Relaxed surfaces of Cu2Ga4Te7 (C2)

Miller indices refer to the conventional cell with roughly a = 13.3 Å, b = 6.0 Å, c = 9.4 Å, beta = 98.1°. A slab's termination, or an adsorbate's site, needn't be the most stable one. Unless it was free, the lattice is the bulk crystal's, which may come from another functional.

A (001) slab (4 Cu, 8 Ga and 14 Te atoms), relaxed in r2SCAN+rVV10:
26
Lattice="5.9897 0 0 -2.9948 6.656 0 0 0 31.5763" pbc="T T F"
Te -1.524 6.068 7.088
Te 4.612 1.965 8.251
Ga 3.364 4.196 8.385
Ga 2.971 0.096 9.089
Te 1.382 4.65 9.95
Cu -0.111 2.611 10.385
Te 1.402 0.68 11.14
Cu 2.932 5.349 11.86
Te 4.453 3.348 12.391
Ga 2.996 1.292 13.142
Te 1.586 6.025 13.919
Ga 0.001 4.021 14.424
Te 1.365 1.875 15.176
Te -1.63 4.781 16.4
Ga 2.995 2.635 17.153
Te 4.581 0.631 17.658
Ga 0.001 5.364 18.434
Te 1.458 3.308 19.185
Cu -0.063 1.307 19.716
Te -1.593 5.976 20.436
Cu 2.884 4.045 21.191
Te 4.376 2.006 21.626
Ga -0.024 6.56 22.488
Ga 0.369 2.46 23.191
Te 1.617 4.691 23.325
Te 1.471 0.588 24.488

A (22-3) slab (10 Cu, 20 Ga and 35 Te atoms), relaxed in r2SCAN+rVV10 with the first 13 atoms held:
65
Lattice="7.2987 0 0 -2.5508 24.0529 0 0 0 22.9733" pbc="T T F"
Te 1.044 21.39 11.35
Te 6.1 4.23 11.422
Te -1.31 14.635 11.426
Cu -1.272 17.187 11.424
Ga 3.619 0.003 11.473
Cu 1.211 3.353 11.487
Ga 5.999 6.865 11.505
Te 3.592 7.871 11.498
Te 1.323 11.1 11.468
Ga 1.172 13.77 11.521
Te 3.593 17.974 11.537
Ga 3.571 20.603 11.518
Te 1.149 0.815 11.623
Te 1.176 21.5 6.602
Te -1.371 14.503 6.821
Te 6.005 4.39 7.051
Te 1.18 0.703 7.174
Te 3.606 7.608 7.188
Te 1.033 11.119 7.188
Te 3.475 17.915 7.195
Ga 3.113 20.504 7.71
Cu 0.858 23.671 7.746
Ga 0.729 3.218 7.796
Cu 0.679 13.541 7.847
Ga 3.286 10.019 7.862
Ga -1.529 16.744 7.896
Cu 5.017 13.888 9.147
Cu 5.01 3.471 9.187
Te -0.161 7.562 9.19
Te 4.857 0.896 9.339
Te 2.444 14.515 9.319
Te 4.948 21.356 9.347
Te 2.521 4.195 9.428
Ga 2.415 6.848 9.373
Ga -0.107 10.21 9.387
Ga 2.23 17.113 9.441
Te -0.118 18.247 9.388
Ga -2.525 24.027 9.389
Te 4.804 11.308 9.451
Te 4.739 11.089 13.352
Te 2.414 4.485 13.482
Te 5.034 0.809 13.605
Ga 4.846 3.497 13.606
Te 0.039 7.692 13.613
Ga -0.048 10.336 13.635
Ga 4.747 13.771 13.632
Te -0.028 17.951 13.555
Ga -0.214 20.554 13.589
Te 4.709 21.657 13.611
Cu 2.582 7.106 13.726
Cu 2.5 17.134 13.744
Te 2.276 14.569 13.757
Ga 5.404 16.967 15.126
Cu 3.2 20.314 15.064
Ga 0.987 3.232 15.184
Cu 5.677 6.664 15.162
Ga 3.239 9.899 15.161
Ga 0.679 23.879 15.18
Te -1.268 14.567 15.715
Te 1.101 11.144 15.783
Te 1.005 21.402 15.786
Te 5.998 4.241 15.859
Te 3.326 18.042 16.03
Te 3.563 7.577 16.066
Te 1.326 0.998 16.353

A (421) slab (10 Cu, 20 Ga and 35 Te atoms), relaxed in r2SCAN+rVV10 with the first 13 atoms held:
65
Lattice="12.6299 0 0 -1.3427 13.9037 0 0 0 22.9692" pbc="T T F"
Te 7.123 6.37 11.349
Cu 10.495 2.938 11.441
Te 0 4.359 11.432
Te 11.156 0.473 11.486
Te 5.498 2.323 11.488
Ga 4.904 4.925 11.517
Ga 11.949 6.906 11.55
Te 1.513 8.357 11.495
Ga 6.384 8.936 11.494
Ga 0.788 10.885 11.493
Te 2.821 12.512 11.519
Cu 7.8 12.795 11.488
Te 8.559 10.372 11.62
Te 7.007 6.427 6.673
Te 1.642 8.374 6.947
Te 0.108 4.405 7.059
Te 8.64 10.263 7.069
Te 11.364 0.374 7.181
Te 5.711 2.396 7.185
Te 2.878 12.232 7.16
Ga 5.326 4.999 7.717
Cu 6.776 8.681 7.706
Ga -0.116 6.906 7.81
Cu 8.229 12.624 7.782
Ga 3.832 0.698 7.894
Ga 10.948 2.795 7.969
Cu 2.666 7.963 9.238
Te -0.515 11.228 9.201
Cu 1.351 3.929 9.27
Te 4.919 9.262 9.305
Ga 9.78 9.908 9.33
Ga 7.13 1.865 9.42
Te 9.046 3.652 9.435
Te 3.422 5.465 9.403
Te 10.456 7.263 9.373
Ga 4.185 11.788 9.38
Te 6.424 13.247 9.388
Ga -1.282 13.734 9.401
Te 2.1 1.501 9.549
Te 2.176 1.435 13.312
Te 6.261 13.34 13.465
Te 9.211 3.45 13.612
Te 4.835 9.434 13.588
Te -0.819 11.216 13.592
Ga -1.312 13.847 13.594
Ga 7.022 2.04 13.675
Ga 1.419 4.089 13.691
Ga 8.46 5.99 13.655
Te 10.573 7.536 13.678
Cu 2.757 7.812 13.679
Cu 4.115 11.912 13.656
Te 3.669 5.409 13.764
Ga 3.889 0.758 15.109
Cu -0.212 6.663 15.138
Cu 11.018 2.808 15.199
Ga 6.763 8.831 15.206
Ga 1.18 10.582 15.158
Ga 8.05 12.75 15.193
Te 11.361 0.4 15.837
Te 7.13 6.413 15.842
Te 5.667 2.391 15.853
Te 0.232 4.318 15.941
Te 1.575 8.244 15.945
Te 2.941 12.287 15.971
Te 8.341 10.494 16.299
